Relaxed structures from a DFT study of interstitial H in amorphous Ga-Zn oxide (Ga:Zn = 1:1)

They can include metastable forms and reference structures, such as a clean host or a free molecule. Learned potentials proposed many of the starting structures, and made any amorphous part.

A periodic cell (Ga36HO90Zn36, charge +1), relaxed in r2SCAN:
163
Lattice="12.6926 0 0 0 12.6926 0 0 0 12.6926" pbc="T T T"
Zn 10.677 2.772 0.124
O 4.28 9.411 0.069
O 4.003 0.021 0.171
O 5.653 3.087 0.226
O 11.01 7.858 0.151
O 7.575 12.671 0.315
O 1.995 3.43 0.423
O 11.644 4.768 0.393
Ga 7.385 6.793 0.384
O 8.715 2.968 0.66
Zn 7.337 10.67 0.748
Ga 2.513 9.234 0.752
Ga 1.128 1.901 0.921
O 8.895 5.882 0.922
O 9.315 10.464 1.102
Ga 8.201 1.328 1.369
O 12.097 2.303 1.421
O 2.192 10.998 1.368
Ga 5.144 8.791 1.546
O 11.939 11.782 1.536
O 4.026 5.396 1.557
O 6.079 7.241 1.576
O 0.639 8.907 1.624
Ga 3.279 12.438 1.854
Ga 5.79 3.039 2.111
Zn 2.816 4.071 2.121
Ga 10.158 11.695 2.137
O 3.421 8.367 2.22
O 6.127 10.173 2.214
Ga 0.584 10.696 2.195
O 9.656 0.739 2.307
O 2.061 1.075 2.291
Zn 12.099 4.24 2.271
Zn 8.694 4.5 2.364
O 6.688 4.583 2.439
O 6.777 1.578 2.506
Ga 5.389 5.901 2.662
Ga 12.538 7.864 2.889
Zn 11.051 1.854 3.07
O 4.268 3.023 3.161
O 10.378 3.67 3.159
O 1.241 3.914 3.218
O 12.319 6.014 3.167
O 10.853 8.281 3.376
O 4.29 12.104 3.373
Zn 6.068 0.313 3.783
Zn 1.578 2.071 3.917
Ga 2.833 7.899 3.884
O 7.977 8.735 3.939
Zn 10.419 6.535 4.005
Ga 6.828 10.106 3.952
O 0.703 10.857 3.983
O 10.358 11.427 3.988
O 7.611 11.807 3.983
O 8.779 5.574 4.066
O 5.525 6.808 4.218
Ga 1.123 5.493 4.301
O 2.902 6.105 4.323
O 0.995 7.853 4.332
O 12.466 1.369 4.367
Zn 9.746 9.387 4.35
Zn 7.445 6.953 4.54
Zn 12.137 12.086 4.591
Ga 3.948 10.927 4.774
Ga 4.408 2.802 4.986
Zn 9.96 4.179 5.017
O 3.045 9.365 4.967
Ga 8.955 11.898 5.231
O 5.725 1.541 5.297
Zn 1.083 9.546 5.372
O 5.658 10.486 5.378
O 2.705 2.257 5.541
Zn 4.398 6.235 5.664
O 0.649 4.709 5.857
O 4.665 4.319 6.027
O 10.604 5.946 5.957
O 9.266 10.239 6.01
O 10.631 2.739 6.076
O 3.075 11.925 6.106
Ga 12.104 1.694 6.206
O 7.713 7.012 6.457
O 12.013 12.52 6.466
O 8.537 0.374 6.579
H 3.81 12.112 6.716
Zn 1.874 3.684 6.829
Ga 6.618 1.51 6.897
O 12.666 9.602 6.922
Zn 2.284 0.95 7.007
Zn 12.101 5.514 7.068
Ga 9.312 6.532 7.118
O 4.65 7.308 7.243
Zn 6.038 10.724 7.311
Zn 9.555 1.925 7.422
O 0.731 2.112 7.434
O 7.844 2.83 7.356
Ga 9.371 9.695 7.735
Zn 6.474 7.117 7.842
Ga 12.235 11.258 7.755
Ga 4.68 4.116 7.851
O 6.192 12.68 7.919
O 5.32 2.407 8.094
O 0.603 6.665 8.101
O 9.889 7.989 8.137
Ga 0.532 8.442 8.273
O 3.327 0.174 8.443
O 2.949 4.046 8.386
O 8.947 5.273 8.432
O 4.541 10.186 8.393
O 7.715 10.291 8.404
Zn 8.178 12.213 8.356
Ga 3.935 8.409 8.504
O 10.574 10.918 8.517
O 2.24 9.14 8.614
O 10.877 1.416 8.747
Ga 7.518 4.088 8.654
O 11.554 4.54 8.737
O 5.986 5.128 8.678
Ga 2.876 11.058 8.737
O 0.946 11.409 8.957
Ga 4.858 0.946 9.114
Zn 12.333 2.723 9.125
Zn 0.298 5.538 9.642
O 7.167 7.634 9.626
Ga 9.997 4.473 9.874
Zn 9.147 7.444 9.909
O 12.528 8.894 9.941
O 8.58 0.297 10.055
O 4.206 7.568 10.113
Ga 2.753 3.579 10.211
Zn 11.005 10.185 10.248
O 0.922 3.647 10.334
O 8.207 3.588 10.272
Zn 5.719 6.401 10.337
Zn 7.336 9.445 10.31
Ga 10.103 1.308 10.409
O 3.499 1.921 10.557
Ga 1.141 10.22 10.617
O 5.738 0.652 10.686
O 2.856 11.189 10.679
O 9.424 9.305 10.806
O 10.713 3.041 10.876
O 10.068 6.047 10.864
O 3.604 5.004 11.008
Zn 2.69 6.857 10.956
Zn 2.514 0.349 11.234
Ga 7.264 12.52 11.226
O 0.886 6.283 11.337
O 6.565 10.789 11.448
O 12.317 10.899 11.507
Zn 12.65 7.96 11.809
O 1.737 8.82 11.817
Zn 4.582 11.015 11.771
O 6.501 5.598 11.941
O 10.591 0.665 12.061
Zn 4.806 1.621 12.104
Zn 7.482 3.814 12.053
O 0.929 0.72 12.214
Zn 0.684 4.497 12.179
Ga 12.087 12.427 12.445
Zn 4.68 4.824 12.552
O 7.807 8.503 12.649
Ga 10.45 6.077 12.665
Ga 9.572 9.025 12.657

A periodic cell (Ga36HO90Zn36, charge +1), relaxed in HSE06:
163
Lattice="12.6926 0 0 0 12.6926 0 0 0 12.6926" pbc="T T T"
Zn 10.674 2.772 0.119
O 11.007 7.855 0.142
O 4.275 9.42 0.077
O 3.994 0.026 0.176
O 5.652 3.076 0.228
O 7.578 12.674 0.312
O 1.981 3.428 0.434
O 11.645 4.777 0.392
Ga 7.387 6.792 0.392
O 8.713 2.961 0.656
Zn 7.343 10.669 0.749
Ga 2.512 9.246 0.756
Ga 1.119 1.903 0.931
O 8.896 5.883 0.916
O 9.32 10.461 1.104
Ga 8.2 1.329 1.366
O 12.093 2.309 1.423
O 2.192 10.999 1.393
Ga 5.138 8.788 1.543
O 11.932 11.773 1.524
O 4.034 5.385 1.558
O 6.072 7.242 1.57
O 0.634 8.909 1.635
Ga 3.274 12.444 1.859
Ga 5.795 3.042 2.108
Zn 2.821 4.061 2.12
Ga 10.158 11.7 2.13
O 3.416 8.36 2.207
O 6.127 10.16 2.212
Ga 0.575 10.694 2.194
O 9.655 0.739 2.299
O 2.065 1.085 2.292
Zn 12.1 4.251 2.269
Zn 8.697 4.516 2.372
O 6.691 4.583 2.432
O 6.78 1.584 2.501
Ga 5.393 5.897 2.654
Ga 12.537 7.871 2.9
Zn 11.045 1.864 3.067
O 4.282 3.028 3.164
O 10.383 3.68 3.163
O 1.244 3.919 3.223
O 12.335 6.022 3.173
O 10.859 8.275 3.398
O 4.296 12.107 3.365
Zn 6.071 0.328 3.785
Zn 1.567 2.073 3.921
Ga 2.824 7.909 3.869
Zn 10.44 6.528 4.026
O 7.962 8.745 3.953
Ga 6.814 10.111 3.951
O 0.666 10.849 3.977
O 10.339 11.437 3.981
O 7.598 11.806 3.995
O 8.79 5.58 4.072
O 5.535 6.782 4.214
Ga 1.133 5.495 4.299
O 2.898 6.124 4.318
O 0.998 7.863 4.329
Zn 9.731 9.399 4.328
O 12.459 1.363 4.371
Zn 7.448 6.953 4.546
Zn 12.117 12.084 4.598
Ga 3.95 10.94 4.767
O 3.05 9.378 4.935
Ga 4.407 2.806 4.987
Zn 9.956 4.173 5.022
Ga 8.942 11.892 5.233
O 5.73 1.558 5.3
Zn 1.091 9.555 5.363
O 5.65 10.491 5.377
O 2.709 2.256 5.537
Zn 4.396 6.232 5.657
O 0.676 4.737 5.866
O 4.649 4.316 6.036
O 10.604 5.936 5.971
O 9.28 10.245 6.007
O 10.636 2.724 6.067
O 3.05 11.929 6.079
Ga 12.106 1.683 6.208
O 7.722 7.005 6.459
O 12.037 12.516 6.476
O 8.538 0.369 6.577
H 3.75 12.08 6.732
Zn 1.884 3.678 6.822
Ga 6.61 1.516 6.901
O 0 9.6 6.931
Zn 2.281 0.942 6.998
Zn 12.115 5.524 7.071
Ga 9.314 6.529 7.123
O 4.65 7.307 7.243
Zn 6.027 10.734 7.314
Zn 9.551 1.922 7.405
O 0.732 2.113 7.426
O 7.836 2.826 7.362
Ga 9.377 9.698 7.725
Zn 6.475 7.107 7.833
Ga 12.249 11.247 7.756
Ga 4.682 4.11 7.855
O 6.196 12.686 7.917
O 5.317 2.402 8.1
O 0.602 6.675 8.114
O 9.88 7.992 8.132
Ga 0.547 8.447 8.284
O 3.345 0.146 8.415
O 2.955 4.037 8.389
O 8.948 5.268 8.429
O 4.539 10.173 8.393
O 7.725 10.297 8.393
Zn 8.171 12.219 8.358
Ga 3.939 8.399 8.508
O 10.589 10.904 8.508
O 2.252 9.132 8.627
O 10.864 1.427 8.748
Ga 7.522 4.088 8.653
O 11.55 4.546 8.741
O 5.99 5.119 8.675
Ga 2.882 11.044 8.758
O 0.955 11.393 8.96
Ga 4.853 0.938 9.11
Zn 12.325 2.73 9.117
Zn 0.296 5.537 9.644
O 7.171 7.641 9.618
Ga 9.994 4.477 9.876
Zn 9.151 7.45 9.908
O 12.535 8.898 9.945
O 8.571 0.305 10.059
O 4.21 7.548 10.108
Ga 2.749 3.566 10.204
Zn 11.006 10.179 10.241
O 0.923 3.646 10.33
O 8.204 3.596 10.269
Zn 5.745 6.41 10.336
Zn 7.352 9.458 10.296
Ga 10.095 1.315 10.405
O 3.491 1.908 10.546
Ga 1.135 10.226 10.625
O 5.728 0.637 10.68
O 2.853 11.192 10.685
O 9.426 9.305 10.813
O 10.701 3.044 10.872
O 10.057 6.045 10.867
O 3.594 4.978 11.02
Zn 2.705 6.822 10.955
Ga 7.259 12.522 11.229
Zn 2.511 0.346 11.258
O 0.893 6.285 11.335
O 6.572 10.791 11.448
O 12.311 10.915 11.493
Zn 12.661 7.961 11.811
O 1.727 8.845 11.832
Zn 4.584 11.018 11.778
O 6.503 5.603 11.947
O 10.598 0.672 12.047
Zn 4.803 1.619 12.09
Zn 7.486 3.816 12.053
O 0.925 0.717 12.233
Zn 0.687 4.501 12.176
Ga 12.082 12.43 12.441
Zn 4.69 4.817 12.552
Ga 10.449 6.078 12.662
O 7.819 8.494 12.658
Ga 9.573 9.023 12.661

A periodic cell (Ga36HO90Zn36, charge +1), relaxed in r2SCAN:
163
Lattice="12.6926 0 0 0 12.6926 0 0 0 12.6926" pbc="T T T"
Zn 10.676 2.759 0.121
O 10.996 7.861 0.144
O 4.265 9.38 0.069
O 5.607 3.037 0.2
Ga 7.357 6.772 0.343
O 7.604 12.66 0.297
O 2.001 3.443 0.38
O 11.627 4.763 0.398
O 4.257 12.639 0.433
O 8.7 2.953 0.652
Ga 1.192 1.853 0.786
Ga 2.505 9.21 0.784
Zn 7.278 10.732 0.781
O 8.879 5.891 0.898
O 9.265 10.434 1.112
O 12.157 2.262 1.34
Ga 8.19 1.315 1.374
O 2.212 10.982 1.393
O 4.015 5.387 1.546
O 11.94 11.773 1.494
O 6.088 7.246 1.57
Ga 5.125 8.783 1.56
O 0.622 8.903 1.627
Ga 3.308 12.393 1.972
Ga 5.783 3 2.078
Zn 2.814 4.046 2.095
Ga 10.156 11.68 2.094
O 2.068 1.063 2.221
Zn 12.133 4.229 2.25
O 3.409 8.346 2.245
O 6.071 10.193 2.239
Ga 0.583 10.702 2.187
O 9.666 0.728 2.283
Zn 8.699 4.481 2.323
O 6.689 4.551 2.378
O 6.766 1.545 2.517
Ga 5.399 5.875 2.627
Ga 12.528 7.883 2.928
Zn 11.102 1.832 2.992
O 4.27 3.004 3.146
O 10.409 3.647 3.111
O 1.247 3.884 3.203
O 12.352 6.014 3.188
O 10.81 8.253 3.351
O 4.176 12.14 3.613
Zn 6.022 0.296 3.809
Zn 1.582 2.021 3.856
Ga 2.784 7.93 3.913
O 8.786 5.537 4.041
Zn 10.429 6.504 3.999
O 7.904 8.738 3.963
Ga 6.748 10.107 3.991
O 0.695 10.894 3.971
O 10.315 11.391 3.95
O 7.561 11.792 4.029
O 5.546 6.734 4.204
O 12.474 1.344 4.335
Ga 1.13 5.436 4.304
O 2.862 6.128 4.33
Zn 9.691 9.368 4.318
O 0.96 7.944 4.369
Zn 7.453 6.921 4.532
Zn 12.081 12.062 4.582
Ga 4.417 2.769 4.967
Zn 9.964 4.144 4.974
O 3.065 9.338 5.039
Ga 3.843 10.989 5.061
Ga 8.948 11.88 5.232
O 5.745 1.539 5.319
Zn 1.117 9.647 5.417
O 2.72 2.174 5.497
O 5.612 10.491 5.461
Zn 4.386 6.194 5.622
O 0.673 4.648 5.864
O 10.614 5.922 5.943
O 4.621 4.286 6.014
O 9.255 10.22 6.011
O 10.643 2.747 6.069
Ga 12.111 1.686 6.165
O 7.73 6.998 6.45
O 2.739 11.629 6.44
O 11.794 12.536 6.428
O 8.518 0.353 6.595
Zn 1.885 3.583 6.83
Zn 2.377 0.83 6.9
Ga 6.65 1.48 6.91
O 12.575 9.663 6.901
Zn 12.121 5.485 7.044
Ga 9.329 6.508 7.107
O 4.685 7.31 7.177
Zn 6.176 10.763 7.271
Zn 9.572 1.916 7.408
O 0.749 2.021 7.405
O 7.857 2.822 7.361
Ga 9.358 9.667 7.735
Ga 12.142 11.319 7.734
Ga 4.673 4.086 7.837
Zn 6.496 7.108 7.843
O 6.193 12.663 7.958
O 5.337 2.393 8.098
O 0.577 6.694 8.078
O 9.897 7.97 8.136
Ga 0.493 8.477 8.193
O 2.256 9.197 8.296
Ga 2.7 11.116 8.324
O 2.944 4.054 8.378
O 8.932 5.279 8.441
Ga 3.84 8.3 8.409
O 7.719 10.28 8.43
Zn 8.279 12.182 8.395
O 4.625 10.15 8.45
O 10.511 10.932 8.546
O 3.21 0.269 8.622
Ga 7.508 4.081 8.652
O 11.54 4.53 8.715
O 5.97 5.121 8.655
O 10.869 1.401 8.757
O 0.88 11.482 8.917
Ga 4.875 0.924 9.1
Zn 12.334 2.717 9.082
H 4.915 10.306 9.362
Zn 0.252 5.571 9.63
O 7.137 7.614 9.642
Ga 9.988 4.462 9.872
Zn 9.127 7.409 9.892
O 12.628 8.928 9.905
O 8.526 0.344 10.075
O 4.14 7.598 10.051
Ga 2.74 3.647 10.215
Zn 11.047 10.16 10.242
O 8.191 3.591 10.273
O 0.901 3.675 10.304
Zn 5.64 6.376 10.317
Ga 10.084 1.309 10.416
Zn 7.363 9.368 10.469
Zn 2.283 0.4 10.588
O 3.442 2.001 10.618
Ga 1.206 10.245 10.623
O 2.859 11.164 10.571
O 5.646 0.633 10.717
O 9.459 9.283 10.798
O 10.7 3.038 10.877
O 10.087 6.042 10.851
O 3.599 5.084 10.998
Zn 2.65 6.915 11.004
Ga 7.194 12.523 11.224
O 0.837 6.293 11.331
O 6.499 10.788 11.438
O 12.354 10.868 11.506
Zn 12.644 7.991 11.824
O 1.757 8.791 11.828
O 6.461 5.577 11.917
Zn 4.454 11.094 11.899
O 10.613 0.636 12.039
Zn 7.428 3.768 12.042
O 0.993 0.681 12.054
Zn 4.631 1.556 12.149
Zn 0.651 4.497 12.16
Ga 12.132 12.429 12.401
Zn 4.655 4.781 12.545
O 7.781 8.476 12.556
Ga 10.444 6.078 12.657
Ga 9.549 9.017 12.654

A periodic cell (Ga36HO90Zn36, charge +1), relaxed in HSE06:
163
Lattice="12.6926 0 0 0 12.6926 0 0 0 12.6926" pbc="T T T"
Zn 10.673 2.756 0.115
O 10.993 7.857 0.137
O 4.261 9.386 0.078
O 5.604 3.034 0.206
Ga 7.358 6.772 0.346
O 7.604 12.663 0.298
O 1.986 3.439 0.392
O 11.627 4.769 0.397
O 4.244 12.641 0.435
O 8.696 2.945 0.647
Ga 1.184 1.85 0.794
Ga 2.504 9.217 0.79
Zn 7.282 10.733 0.781
O 8.879 5.892 0.892
O 9.269 10.431 1.109
O 12.152 2.265 1.339
Ga 8.187 1.317 1.373
O 2.212 10.978 1.416
O 11.935 11.762 1.481
O 4.023 5.377 1.55
O 6.083 7.246 1.564
Ga 5.121 8.78 1.56
O 0.618 8.904 1.633
Ga 3.303 12.396 1.975
Ga 5.786 3.003 2.079
Zn 2.818 4.036 2.095
Ga 10.156 11.685 2.083
O 2.07 1.068 2.222
Zn 12.133 4.236 2.248
O 3.406 8.341 2.238
O 6.075 10.178 2.239
Ga 0.576 10.698 2.185
O 9.666 0.727 2.27
Zn 8.701 4.496 2.329
O 6.691 4.55 2.377
O 6.767 1.549 2.514
Ga 5.405 5.873 2.622
Ga 12.525 7.883 2.93
Zn 11.095 1.84 2.989
O 10.413 3.655 3.113
O 4.281 3.007 3.151
O 1.25 3.889 3.208
O 12.364 6.018 3.191
O 10.818 8.249 3.373
O 4.176 12.137 3.61
Zn 6.021 0.31 3.813
Zn 1.572 2.023 3.859
Ga 2.778 7.937 3.903
O 10.293 11.403 3.94
O 8.797 5.542 4.045
Zn 10.448 6.501 4.018
O 7.894 8.746 3.979
Ga 6.737 10.108 3.993
O 0.66 10.887 3.965
O 7.543 11.79 4.046
O 5.553 6.712 4.202
O 12.466 1.34 4.337
Ga 1.138 5.439 4.302
O 2.859 6.145 4.332
Zn 9.68 9.381 4.299
O 0.962 7.945 4.358
Zn 7.454 6.92 4.537
Zn 12.059 12.064 4.579
Ga 4.413 2.774 4.97
Zn 9.96 4.139 4.976
O 3.058 9.35 5.013
Ga 3.844 10.99 5.059
Ga 8.933 11.875 5.235
O 5.745 1.553 5.323
Zn 1.109 9.643 5.399
O 2.724 2.169 5.497
O 5.604 10.485 5.461
Zn 4.386 6.193 5.619
O 0.696 4.675 5.872
O 4.606 4.284 6.023
O 10.612 5.913 5.955
O 9.274 10.228 6.007
O 10.645 2.73 6.057
Ga 12.111 1.675 6.166
O 2.755 11.629 6.444
O 11.818 12.529 6.432
O 7.737 6.988 6.452
O 8.512 0.35 6.593
Zn 1.891 3.58 6.825
Zn 2.379 0.826 6.905
Ga 6.64 1.488 6.913
O 12.594 9.655 6.905
Zn 12.131 5.495 7.046
Ga 9.33 6.506 7.111
O 4.683 7.312 7.18
Zn 6.163 10.768 7.274
Zn 9.565 1.914 7.39
O 0.747 2.025 7.397
O 7.848 2.82 7.366
Ga 9.363 9.674 7.727
Ga 12.154 11.305 7.729
Ga 4.674 4.082 7.842
Zn 6.497 7.106 7.833
O 6.189 12.671 7.953
O 5.335 2.392 8.103
O 0.578 6.702 8.088
O 9.885 7.974 8.128
Ga 0.51 8.48 8.2
O 2.268 9.195 8.302
Ga 2.701 11.114 8.323
O 2.95 4.044 8.382
O 8.934 5.275 8.437
Ga 3.846 8.298 8.416
O 7.727 10.287 8.415
Zn 8.26 12.19 8.396
O 4.628 10.145 8.46
O 10.529 10.917 8.539
O 3.219 0.26 8.624
Ga 7.511 4.084 8.65
O 11.535 4.538 8.72
O 5.972 5.115 8.653
O 10.855 1.413 8.753
O 0.887 11.472 8.91
Ga 4.874 0.925 9.101
Zn 12.323 2.727 9.074
H 4.909 10.307 9.368
Zn 0.254 5.571 9.63
O 7.139 7.622 9.634
Ga 9.983 4.465 9.874
Zn 9.131 7.414 9.888
O 12.643 8.93 9.907
O 4.14 7.582 10.048
O 8.522 0.344 10.079
Ga 2.736 3.641 10.214
Zn 11.055 10.153 10.235
O 8.186 3.602 10.269
O 0.902 3.676 10.3
Zn 5.661 6.385 10.314
Ga 10.079 1.309 10.409
Zn 7.38 9.377 10.466
Zn 2.284 0.395 10.596
O 3.436 1.997 10.617
Ga 1.211 10.241 10.627
O 2.856 11.161 10.571
O 5.65 0.635 10.713
O 9.466 9.284 10.803
O 10.684 3.037 10.873
O 10.074 6.039 10.854
O 3.583 5.07 11.011
Zn 2.657 6.902 11.016
Ga 7.193 12.526 11.228
O 0.837 6.294 11.33
O 6.505 10.793 11.437
O 12.361 10.873 11.495
Zn 12.653 7.989 11.83
O 1.759 8.797 11.839
O 6.46 5.584 11.921
Zn 4.452 11.094 11.906
O 10.625 0.634 12.019
Zn 7.429 3.769 12.041
O 0.992 0.679 12.066
Zn 4.635 1.554 12.144
Zn 0.654 4.499 12.156
Ga 12.133 12.425 12.394
Zn 4.66 4.78 12.545
O 7.792 8.466 12.554
Ga 10.442 6.077 12.653
Ga 9.551 9.014 12.654

A periodic cell (Ga36HO90Zn36, charge +1), relaxed in r2SCAN:
163
Lattice="12.6926 0 0 0 12.6926 0 0 0 12.6926" pbc="T T T"
O 4.224 9.34 0.046
Zn 10.676 2.783 0.146
O 10.962 7.885 0.138
O 5.591 3.017 0.244
O 7.52 0.021 0.343
O 1.988 3.465 0.378
O 11.609 4.789 0.43
Ga 7.34 6.745 0.358
O 4.267 12.547 0.446
O 8.7 2.952 0.679
Ga 1.189 1.867 0.779
Ga 2.47 9.215 0.773
Zn 7.214 10.77 0.801
O 8.866 5.878 0.927
O 9.207 10.456 1.058
Ga 8.176 1.327 1.421
O 12.162 2.288 1.356
O 2.182 10.976 1.399
Ga 5.085 8.751 1.533
O 11.933 11.772 1.458
O 4.01 5.38 1.576
O 6.071 7.228 1.586
O 0.592 8.903 1.62
Ga 10.152 11.662 2.029
Ga 3.297 12.361 1.982
Ga 5.777 3.008 2.125
Zn 2.796 4.047 2.105
O 2.068 1.062 2.204
O 3.371 8.34 2.242
O 6.027 10.15 2.226
Ga 0.557 10.7 2.194
O 9.646 0.701 2.326
Zn 12.119 4.238 2.279
Zn 8.688 4.483 2.356
O 6.681 4.56 2.413
O 6.788 1.583 2.609
Ga 5.383 5.878 2.668
Ga 12.518 7.881 2.933
Zn 11.111 1.81 2.968
O 10.393 3.616 3.147
O 4.244 3.001 3.158
O 1.238 3.88 3.221
O 12.351 6.011 3.216
O 10.792 8.249 3.328
O 4.149 12.138 3.633
Zn 5.982 0.285 3.838
Zn 1.555 2.002 3.849
Ga 2.758 7.952 3.922
O 10.34 11.285 3.857
O 7.512 11.749 3.921
Zn 10.413 6.531 4.012
O 7.883 8.719 3.988
Ga 6.688 10.065 3.978
O 0.67 10.919 3.973
O 8.791 5.533 4.071
Ga 1.137 5.434 4.324
O 5.538 6.713 4.254
Zn 9.66 9.352 4.299
O 12.434 1.349 4.352
O 2.854 6.152 4.354
O 0.936 7.975 4.376
Zn 7.44 6.903 4.57
Zn 12.032 12.056 4.604
H 9.064 1.48 4.978
Ga 4.355 2.767 4.977
Zn 10.032 4.194 4.994
Ga 8.939 11.851 5.038
O 3.041 9.348 5.058
Ga 3.849 10.986 5.111
O 5.677 1.54 5.35
Zn 1.106 9.685 5.428
O 5.611 10.477 5.447
O 2.665 2.166 5.505
O 9.063 0.853 5.713
Zn 4.351 6.237 5.683
O 0.703 4.66 5.893
O 4.581 4.281 6.035
O 10.632 5.972 5.952
O 9.23 10.306 6.003
Ga 12.107 1.706 6.185
O 10.782 2.954 6.222
O 7.737 7.005 6.484
O 2.72 11.642 6.461
O 11.859 12.551 6.454
Zn 2.299 0.8 6.904
Ga 6.579 1.506 6.939
Zn 1.881 3.574 6.866
O 12.587 9.68 6.937
Zn 12.119 5.468 7.056
Ga 9.335 6.497 7.129
O 4.657 7.294 7.262
Zn 6.175 10.738 7.331
Zn 9.589 2.033 7.415
O 7.836 2.805 7.35
O 7.043 12.53 7.435
O 0.729 2.031 7.455
Ga 9.343 9.624 7.692
Ga 4.682 4.067 7.843
Ga 12.175 11.336 7.768
Zn 6.477 7.122 7.859
O 5.318 2.306 8.134
O 0.58 6.686 8.077
O 9.923 7.96 8.138
Ga 0.522 8.467 8.207
O 4.591 10.242 8.328
O 2.976 3.937 8.427
O 8.951 5.232 8.429
Ga 2.876 11.105 8.366
Ga 3.955 8.477 8.473
O 2.236 9.202 8.504
O 7.74 10.147 8.498
O 10.452 10.982 8.512
O 3.162 0.336 8.648
Zn 8.506 11.997 8.593
Ga 7.527 4.062 8.675
O 5.973 5.056 8.688
O 10.79 1.418 8.777
O 11.547 4.558 8.751
O 0.906 11.531 8.945
Zn 12.311 2.739 9.093
Ga 4.54 1.263 9.404
Zn 0.247 5.613 9.651
O 7.135 7.565 9.657
Ga 9.998 4.486 9.896
Zn 9.116 7.461 9.919
O 12.557 8.923 9.89
O 4.18 7.623 10.081
O 8.525 0.345 10.168
Zn 11.022 10.17 10.227
O 8.215 3.551 10.289
O 0.878 3.697 10.335
Ga 2.701 3.711 10.284
Zn 5.626 6.368 10.338
Zn 7.265 9.372 10.419
Zn 2.104 0.341 10.522
Ga 10.043 1.364 10.466
Ga 1.21 10.22 10.538
O 2.846 11.19 10.583
O 5.646 0.687 10.702
O 3.396 2.033 10.715
O 9.433 9.316 10.784
O 10.725 3.068 10.901
O 10.052 6.061 10.87
O 3.601 5.12 11.028
Zn 2.654 6.999 10.997
O 0.842 6.322 11.346
Ga 7.154 12.536 11.261
O 12.355 10.896 11.447
O 6.5 10.798 11.487
Zn 12.61 8.018 11.817
O 1.723 8.811 11.808
Zn 4.438 11.015 11.794
O 6.456 5.536 11.933
O 0.95 0.727 12.032
O 10.602 0.672 12.076
Zn 7.434 3.758 12.062
Zn 0.629 4.542 12.189
Zn 4.665 1.479 12.283
Ga 12.117 12.428 12.372
O 7.758 8.424 12.516
Zn 4.652 4.779 12.576
Ga 9.497 9.023 12.625
Ga 10.42 6.101 12.677
